Relaxed structures: P-3m1 Nd2O2S(0001) on I-42d CuInSe2(101)

8 cells of Nd2O2S(0001) on 3 of CuInSe2(101), with [1-100] along [11-1]; the film is strained by +3.6% and +0.1% in the plane and −1.7% along its normal. The learned potential PET-MAD placed the film on the substrate, for up to three pairs of terminations. DFT then relaxed up to 6 Å on each side of the interface, with the rest of the substrate held and the rest of the film rigid, and the same atoms of each slab alone.

The interface (30 Cu, 30 In, 48 Nd, 48 O, 24 S and 60 Se atoms), relaxed in r2SCAN+rVV10:
240
Lattice="-2.893 6.4874 0 -14.4651 -6.4874 0 0 0 60.48" pbc="T T F"
Se -12.857 -4.429 7.463
Se -9.964 2.059 7.463
Se -4.178 2.059 7.463
Cu -14.464 -5.808 8.237
Cu -11.571 0.68 8.237
Cu -5.785 0.68 8.237
Cu -14.17 -3.112 8.831
Cu -8.384 -3.112 8.831
Cu -5.491 3.376 8.831
Se -13.161 -0.758 9.01
Se -7.375 -0.758 9.01
Se -4.482 5.729 9.01
In -11.69 -5.101 9.655
In -8.797 1.387 9.655
In -3.011 1.387 9.655
Se -15.82 -3.203 10.469
Se -10.034 -3.203 10.469
Se -7.141 3.284 10.469
In -11.594 -1.179 11.059
In -5.808 -1.179 11.059
In -2.915 5.309 11.059
Se -13.01 -5.686 11.861
Se -10.117 0.802 11.861
Se -4.331 0.802 11.861
Cu -14.465 -3.834 12.353
Cu -8.679 -3.834 12.353
Cu -5.786 2.654 12.353
Se -13.193 -1.889 13
Se -7.407 -1.889 13
Se -4.514 4.598 13
Cu -14.465 0.055 13.647
Cu -8.679 0.055 13.647
Cu -2.893 0.055 13.647
Se -13.019 1.922 14.138
Se -7.233 1.922 14.138
Se -1.447 1.921 14.138
In -11.572 -2.544 14.942
In -5.786 -2.544 14.942
In -2.893 3.944 14.942
Se -15.737 -0.599 15.589
Se -9.951 -0.599 15.589
Se -4.165 -0.599 15.589
In -14.465 -5.142 16.237
In -11.572 1.345 16.237
In -5.786 1.345 16.237
Se -13.019 -3.12 17.041
Se -7.233 -3.12 17.041
Se -4.34 3.368 17.041
Cu -14.465 -1.253 17.532
Cu -8.679 -1.253 17.532
Cu -2.893 -1.253 17.532
Se -13.193 0.691 18.179
Se -7.407 0.691 18.179
Se -1.621 0.691 18.179
Cu -11.572 -3.852 18.826
Cu -8.679 2.635 18.826
Cu -2.893 2.635 18.826
Se -15.912 -1.986 19.317
Se -10.126 -1.986 19.317
Se -7.233 4.502 19.317
In -14.465 -6.451 20.121
In -11.572 0.037 20.121
In -5.786 0.037 20.121
Se -12.844 -4.506 20.768
Se -9.951 1.981 20.768
Se -4.165 1.981 20.768
In -14.465 -2.562 21.416
In -8.679 -2.562 21.416
In -5.786 3.926 21.416
Se -13.019 -0.54 22.219
Se -7.233 -0.54 22.219
Se -1.447 -0.54 22.219
Cu -11.572 -5.16 22.71
Cu -8.679 1.327 22.71
Cu -2.893 1.327 22.71
Se -10.3 -3.216 23.358
Se -7.407 3.271 23.358
Se -1.621 3.271 23.358
Cu -11.572 -1.272 24.005
Cu -5.786 -1.272 24.005
Cu -2.893 5.216 24.005
Se -15.912 0.595 24.496
Se -10.126 0.595 24.496
Se -4.34 0.595 24.496
In -14.465 -3.87 25.3
In -8.679 -3.87 25.3
In -5.786 2.617 25.3
Se -12.844 -1.926 25.947
Se -7.058 -1.926 25.947
Se -4.165 4.561 25.947
In -14.465 0.018 26.595
In -8.679 0.018 26.595
In -2.893 0.018 26.595
Se -10.126 -4.445 27.387
Se -7.214 2.028 27.433
Se -1.471 2.017 27.401
Cu -11.564 -2.566 27.887
Cu -5.764 -2.578 27.904
Cu -2.98 3.838 27.95
Se -16.065 -0.73 28.53
Se -10.358 -0.564 28.462
Se -4.51 -0.609 28.548
Cu -14.664 -5.449 29.212
Cu -5.897 1.259 29.345
Cu -11.658 1.358 29.268
Se -13.176 -3.52 29.406
Se -7.321 -3.218 29.663
Se -4.356 3.114 29.819
In -14.297 -1.363 30.353
In -8.63 -1.046 30.36
In -2.855 -1.243 30.495
In -11.058 -3.903 30.746
Se -12.694 0.453 31.257
Se -1.185 0.539 31.322
Se -7.232 0.855 31.348
In -2.724 2.599 31.807
In -8.836 2.892 31.852
Se -10.371 -1.895 32.045
Se -4.657 -1.424 32.305
Se -15.468 -2.11 32.491
O -3.144 2.648 33.835
O -9.238 3.058 33.899
O -12.938 -2.204 34.43
O -16.314 0.426 34.366
O -5.98 1.129 34.405
O -12.794 1.8 34.407
O -9.501 -0.482 34.451
O -5.424 5.168 34.465
Nd -7.298 -0.676 34.811
Nd -14.062 -0.078 34.812
Nd -6.74 3.252 34.829
Nd -3.239 4.98 34.779
Nd -14.221 -4.027 34.869
Nd -10.741 -2.501 34.945
Nd -3.734 0.693 34.893
Nd -10.568 1.492 34.98
S -15.454 -1.952 36.691
S -5.009 -1.182 36.705
S -1.33 0.611 36.709
S -12.143 -4.366 36.806
S -8.469 -2.715 36.755
S -11.833 -0.33 36.837
S -8.176 1.362 36.765
S -4.547 2.955 36.77
Nd -13.135 -2.194 38.647
Nd -9.516 -0.566 38.647
Nd -16.391 0.25 38.637
Nd -5.904 1.063 38.643
Nd -2.286 2.678 38.633
Nd -5.531 5.108 38.633
Nd -12.769 1.859 38.65
Nd -9.156 3.482 38.65
O -14.45 -4.097 39.238
O -10.834 -2.475 39.238
O -7.218 -0.854 39.238
O -14.089 -0.043 39.238
O -3.602 0.768 39.238
O -10.472 1.579 39.238
O -6.856 3.201 39.238
O -3.24 4.823 39.238
O -13.14 -2.175 40.986
O -9.524 -0.553 40.986
O -16.395 0.258 40.986
O -5.908 1.069 40.986
O -12.779 1.88 40.986
O -2.291 2.691 40.986
O -9.162 3.502 40.986
O -5.546 5.124 40.986
Nd -14.458 -4.085 41.581
Nd -10.842 -2.463 41.581
Nd -7.225 -0.841 41.581
Nd -14.096 -0.03 41.581
Nd -3.609 0.781 41.581
Nd -10.48 1.591 41.581
Nd -6.864 3.213 41.581
Nd -3.248 4.835 41.581
S -12.168 -4.352 43.459
S -8.552 -2.73 43.459
S -15.423 -1.919 43.459
S -4.936 -1.108 43.459
S -11.807 -0.297 43.459
S -1.319 0.514 43.459
S -8.19 1.325 43.459
S -4.574 2.947 43.459
Nd -13.134 -2.186 45.338
Nd -9.517 -0.564 45.338
Nd -16.388 0.246 45.338
Nd -5.901 1.057 45.338
Nd -12.772 1.868 45.338
Nd -2.285 2.679 45.338
Nd -9.156 3.49 45.338
Nd -5.54 5.112 45.338
O -14.45 -4.097 45.933
O -10.834 -2.475 45.933
O -7.218 -0.854 45.933
O -14.089 -0.043 45.933
O -3.602 0.768 45.933
O -10.472 1.579 45.933
O -6.856 3.201 45.933
O -3.24 4.823 45.933
O -13.14 -2.175 47.681
O -9.524 -0.553 47.681
O -16.395 0.258 47.681
O -5.908 1.069 47.681
O -12.779 1.88 47.681
O -2.291 2.691 47.681
O -9.162 3.502 47.681
O -5.546 5.124 47.681
Nd -14.453 -4.087 48.333
Nd -10.837 -2.465 48.333
Nd -7.221 -0.843 48.333
Nd -14.091 -0.032 48.333
Nd -3.604 0.779 48.333
Nd -10.475 1.59 48.333
Nd -6.859 3.211 48.333
Nd -3.243 4.833 48.333
S -12.159 -4.358 50.291
S -8.543 -2.736 50.291
S -15.414 -1.925 50.291
S -4.926 -1.114 50.291
S -11.797 -0.303 50.291
S -1.31 0.508 50.291
S -8.181 1.319 50.291
S -4.565 2.941 50.291
Nd -13.125 -2.191 52.263
Nd -9.509 -0.569 52.263
Nd -16.38 0.242 52.263
Nd -5.893 1.052 52.263
Nd -12.764 1.863 52.263
Nd -2.276 2.674 52.263
Nd -9.147 3.485 52.263
Nd -5.531 5.107 52.263
O -14.451 -4.081 52.833
O -10.835 -2.459 52.833
O -7.219 -0.837 52.833
O -14.09 -0.026 52.833
O -3.603 0.785 52.833
O -10.474 1.596 52.833
O -6.857 3.218 52.833
O -3.241 4.839 52.833

The strained slab of P-3m1 Nd2O2S(0001) alone (48 Nd, 48 O and 24 S atoms), relaxed in r2SCAN+rVV10:
120
Lattice="-2.893 6.4874 0 -14.4651 -6.4874 0 0 0 32" pbc="T T F"
O -13.199 -2.232 6.827
O -9.583 -0.611 6.827
O -16.454 0.2 6.827
O -5.966 1.011 6.827
O -12.837 1.822 6.827
O -2.35 2.633 6.827
O -9.221 3.444 6.827
O -5.605 5.066 6.827
Nd -14.525 -4.124 7.391
Nd -10.908 -2.502 7.39
Nd -7.292 -0.88 7.39
Nd -14.163 -0.07 7.39
Nd -3.676 0.742 7.39
Nd -10.547 1.553 7.39
Nd -6.931 3.175 7.39
Nd -3.314 4.796 7.39
S -12.234 -4.394 9.288
S -8.618 -2.772 9.288
S -15.489 -1.961 9.288
S -5.002 -1.151 9.288
S -11.873 -0.34 9.288
S -1.385 0.471 9.288
S -8.256 1.282 9.288
S -4.64 2.904 9.288
Nd -13.199 -2.231 11.177
Nd -9.582 -0.609 11.177
Nd -16.453 0.202 11.177
Nd -5.966 1.013 11.177
Nd -12.837 1.824 11.177
Nd -2.35 2.635 11.177
Nd -9.221 3.446 11.177
Nd -5.605 5.068 11.177
O -14.516 -4.139 11.777
O -10.899 -2.518 11.777
O -7.283 -0.896 11.777
O -14.154 -0.085 11.777
O -3.667 0.726 11.777
O -10.538 1.537 11.777
O -6.921 3.159 11.777
O -3.305 4.781 11.777
O -13.206 -2.217 13.524
O -9.589 -0.595 13.524
O -16.46 0.216 13.524
O -5.973 1.027 13.524
O -12.844 1.838 13.524
O -2.357 2.649 13.524
O -9.228 3.46 13.524
O -5.611 5.081 13.524
Nd -14.523 -4.127 14.119
Nd -10.907 -2.505 14.119
Nd -7.291 -0.883 14.119
Nd -14.162 -0.072 14.119
Nd -3.674 0.738 14.119
Nd -10.545 1.549 14.119
Nd -6.929 3.171 14.119
Nd -3.313 4.793 14.119
S -12.234 -4.394 15.998
S -8.617 -2.772 15.998
S -15.488 -1.961 15.998
S -5.001 -1.15 15.998
S -11.872 -0.339 15.998
S -1.385 0.472 15.998
S -8.256 1.283 15.998
S -4.639 2.905 15.998
Nd -13.199 -2.228 17.877
Nd -9.583 -0.607 17.877
Nd -16.454 0.204 17.877
Nd -5.966 1.015 17.877
Nd -12.837 1.826 17.877
Nd -2.35 2.637 17.877
Nd -9.221 3.448 17.877
Nd -5.605 5.07 17.877
O -14.516 -4.139 18.472
O -10.899 -2.518 18.472
O -7.283 -0.896 18.472
O -14.154 -0.085 18.472
O -3.667 0.726 18.472
O -10.538 1.537 18.472
O -6.921 3.159 18.472
O -3.305 4.781 18.472
O -13.206 -2.217 20.22
O -9.589 -0.595 20.22
O -16.46 0.216 20.22
O -5.973 1.027 20.22
O -12.844 1.838 20.22
O -2.357 2.649 20.22
O -9.228 3.46 20.22
O -5.611 5.081 20.22
Nd -14.518 -4.129 20.871
Nd -10.902 -2.507 20.871
Nd -7.286 -0.885 20.871
Nd -14.157 -0.074 20.871
Nd -3.67 0.737 20.871
Nd -10.54 1.547 20.871
Nd -6.924 3.169 20.871
Nd -3.308 4.791 20.871
S -12.224 -4.4 22.829
S -8.608 -2.778 22.829
S -15.479 -1.967 22.829
S -4.992 -1.156 22.829
S -11.863 -0.345 22.829
S -1.376 0.466 22.829
S -8.246 1.277 22.829
S -4.63 2.898 22.829
Nd -13.191 -2.233 24.802
Nd -9.574 -0.611 24.802
Nd -16.445 0.199 24.802
Nd -5.958 1.01 24.802
Nd -12.829 1.821 24.802
Nd -2.342 2.632 24.802
Nd -9.213 3.443 24.802
Nd -5.596 5.065 24.802
O -14.517 -4.123 25.371
O -10.9 -2.501 25.371
O -7.284 -0.879 25.371
O -14.155 -0.068 25.371
O -3.668 0.743 25.371
O -10.539 1.554 25.371
O -6.923 3.175 25.371
O -3.306 4.797 25.371

The interface (30 Cu, 30 In, 48 Nd, 48 O, 24 S and 60 Se atoms), relaxed in r2SCAN+rVV10:
240
Lattice="-2.893 6.4874 0 -14.4651 -6.4874 0 0 0 60.48" pbc="T T F"
Se -13.08 -0.687 7.432
Se -7.294 -0.687 7.432
Se -4.401 5.8 7.432
Se -15.65 -3.128 8.601
Se -9.864 -3.128 8.601
Se -6.971 3.359 8.601
In -14.028 1.174 8.808
In -8.242 1.174 8.808
In -2.456 1.174 8.808
In -11.549 -1.331 9.375
In -5.763 -1.331 9.375
In -2.87 5.156 9.375
Se -13.145 -5.708 10.336
Se -10.252 0.78 10.336
Se -4.466 0.78 10.336
Cu -14.609 -3.773 10.658
Cu -8.823 -3.773 10.658
Cu -5.93 2.715 10.658
Se -13.173 -1.92 11.37
Se -7.387 -1.92 11.37
Se -4.494 4.567 11.37
Cu -14.447 0.029 11.999
Cu -8.661 0.029 11.999
Cu -2.875 0.029 11.999
Se -13.031 1.921 12.527
Se -7.245 1.921 12.527
Se -1.458 1.921 12.527
In -11.572 -2.544 13.321
In -5.786 -2.544 13.321
In -2.893 3.944 13.321
Se -15.737 -0.599 13.969
Se -9.951 -0.599 13.969
Se -4.165 -0.599 13.969
In -14.465 -5.142 14.616
In -11.572 1.345 14.616
In -5.786 1.345 14.616
Se -13.019 -3.12 15.42
Se -7.233 -3.12 15.42
Se -4.34 3.368 15.42
Cu -14.465 -1.253 15.911
Cu -8.679 -1.253 15.911
Cu -2.893 -1.253 15.911
Se -13.193 0.691 16.558
Se -7.407 0.691 16.558
Se -1.621 0.691 16.558
Cu -11.572 -3.852 17.206
Cu -8.679 2.635 17.206
Cu -2.893 2.635 17.206
Se -15.912 -1.986 17.697
Se -10.126 -1.986 17.697
Se -7.233 4.502 17.697
In -14.465 -6.451 18.5
In -11.572 0.037 18.5
In -5.786 0.037 18.5
Se -12.844 -4.506 19.148
Se -9.951 1.981 19.148
Se -4.165 1.981 19.148
In -14.465 -2.562 19.795
In -8.679 -2.562 19.795
In -5.786 3.926 19.795
Se -13.019 -0.54 20.599
Se -7.233 -0.54 20.599
Se -1.447 -0.54 20.599
Cu -11.572 -5.16 21.09
Cu -8.679 1.327 21.09
Cu -2.893 1.327 21.09
Se -10.3 -3.216 21.737
Se -7.407 3.271 21.737
Se -1.621 3.271 21.737
Cu -11.572 -1.272 22.384
Cu -5.786 -1.272 22.384
Cu -2.893 5.216 22.384
Se -15.912 0.595 22.875
Se -10.126 0.595 22.875
Se -4.34 0.595 22.875
In -14.465 -3.87 23.679
In -8.679 -3.87 23.679
In -5.786 2.617 23.679
Se -12.844 -1.926 24.326
Se -7.058 -1.926 24.326
Se -4.165 4.561 24.326
In -14.465 0.018 24.974
In -8.679 0.018 24.974
In -2.893 0.018 24.974
Se -10.126 -4.447 25.778
Se -7.233 2.041 25.778
Se -1.447 2.041 25.778
Cu -11.572 -2.58 26.269
Cu -5.786 -2.58 26.269
Cu -2.893 3.907 26.269
Se -16.086 -0.636 26.916
Se -10.3 -0.636 26.916
Se -4.514 -0.636 26.916
Cu -11.497 1.353 27.505
Cu -14.497 -5.205 27.579
Cu -5.778 1.328 27.593
Se -13.084 -3.303 27.997
Se -4.216 3.103 28.132
Se -10.111 3.222 28.067
In -5.744 5.102 28.808
In -14.498 -1.31 28.863
In -8.71 -1.288 28.868
Se -13.021 0.771 29.265
Se -7.157 0.719 29.513
Se -1.207 0.516 29.551
In -11.714 -3.828 30.139
In -2.8 2.489 30.311
In -8.778 2.643 30.261
Se -4.369 -1.774 30.932
Se -10.341 -1.707 30.882
Cu -11.429 0.357 30.872
Cu -16.839 -0.08 30.994
Se -15.59 -2.107 31.142
Cu -5.462 0.317 31.056
Se -10.555 2.163 32.032
Se -12.706 -4.987 32.178
Se -4.426 2.036 32.229
Cu -13.814 -2.812 32.522
Cu -5.688 4.141 32.499
Cu -8.783 -2.348 32.606
O -12.972 -2.665 34.249
O -9.213 -1.35 34.188
O -5.298 4.521 34.31
O -16.228 -0.507 34.448
O -5.729 0.285 34.439
O -12.549 1.228 34.43
O -1.957 1.977 34.419
O -8.8 2.79 34.535
Nd -3.397 0.156 34.825
Nd -10.249 0.957 34.844
Nd -14.252 -4.841 34.932
Nd -10.639 -3.187 34.891
Nd -13.916 -0.616 34.89
Nd -2.958 4.1 34.884
Nd -6.91 -1.597 34.983
Nd -6.615 2.433 34.978
S -11.953 -4.999 36.801
S -8.341 -3.431 36.796
S -15.172 -2.605 36.809
S -4.648 -1.795 36.828
S -11.551 -0.997 36.758
S -1.105 -0.199 36.805
S -7.973 0.584 36.809
S -4.324 2.255 36.795
Nd -12.9 -2.876 38.679
Nd -9.284 -1.265 38.68
Nd -16.16 -0.458 38.678
Nd -5.658 0.352 38.683
Nd -12.531 1.169 38.681
Nd -2.04 1.978 38.678
Nd -8.912 2.792 38.68
Nd -5.299 4.42 38.681
O -14.212 -4.793 39.279
O -10.596 -3.171 39.279
O -6.98 -1.549 39.279
O -13.851 -0.739 39.279
O -3.363 0.072 39.279
O -10.234 0.883 39.279
O -6.618 2.505 39.279
O -3.002 4.127 39.279
O -12.902 -2.871 41.026
O -9.286 -1.249 41.026
O -16.157 -0.438 41.026
O -5.67 0.373 41.026
O -12.54 1.184 41.026
O -2.053 1.995 41.026
O -8.924 2.806 41.026
O -5.308 4.428 41.026
Nd -14.22 -4.781 41.621
Nd -10.604 -3.159 41.621
Nd -6.987 -1.537 41.621
Nd -13.858 -0.726 41.621
Nd -3.371 0.085 41.621
Nd -10.242 0.896 41.621
Nd -6.626 2.517 41.621
Nd -3.009 4.139 41.621
S -11.93 -5.048 43.5
S -8.314 -3.426 43.5
S -15.185 -2.615 43.5
S -4.697 -1.804 43.5
S -11.569 -0.993 43.5
S -1.081 -0.182 43.5
S -7.952 0.629 43.5
S -4.336 2.251 43.5
Nd -12.896 -2.882 45.379
Nd -9.279 -1.26 45.379
Nd -16.15 -0.449 45.379
Nd -5.663 0.361 45.379
Nd -12.534 1.172 45.379
Nd -2.047 1.983 45.379
Nd -8.918 2.794 45.379
Nd -5.301 4.416 45.379
O -14.212 -4.793 45.974
O -10.596 -3.171 45.974
O -6.98 -1.549 45.974
O -13.851 -0.739 45.974
O -3.363 0.072 45.974
O -10.234 0.883 45.974
O -6.618 2.505 45.974
O -3.002 4.127 45.974
O -12.902 -2.871 47.721
O -9.286 -1.249 47.721
O -16.157 -0.438 47.721
O -5.67 0.373 47.721
O -12.54 1.184 47.721
O -2.053 1.995 47.721
O -8.924 2.806 47.721
O -5.308 4.428 47.721
Nd -14.215 -4.783 48.373
Nd -10.599 -3.161 48.373
Nd -6.982 -1.539 48.373
Nd -13.853 -0.728 48.373
Nd -3.366 0.083 48.373
Nd -10.237 0.894 48.373
Nd -6.621 2.515 48.373
Nd -3.004 4.137 48.373
S -11.921 -5.054 50.331
S -8.305 -3.432 50.331
S -15.175 -2.621 50.331
S -4.688 -1.81 50.331
S -11.559 -0.999 50.331
S -1.072 -0.188 50.331
S -7.943 0.623 50.331
S -4.327 2.245 50.331
Nd -12.887 -2.887 52.303
Nd -9.271 -1.265 52.303
Nd -16.142 -0.454 52.303
Nd -5.655 0.357 52.303
Nd -12.526 1.167 52.303
Nd -2.038 1.978 52.303
Nd -8.909 2.789 52.303
Nd -5.293 4.411 52.303
O -14.213 -4.777 52.873
O -10.597 -3.155 52.873
O -6.981 -1.533 52.873
O -13.852 -0.722 52.873
O -3.364 0.089 52.873
O -10.235 0.9 52.873
O -6.619 2.522 52.873
O -3.003 4.143 52.873
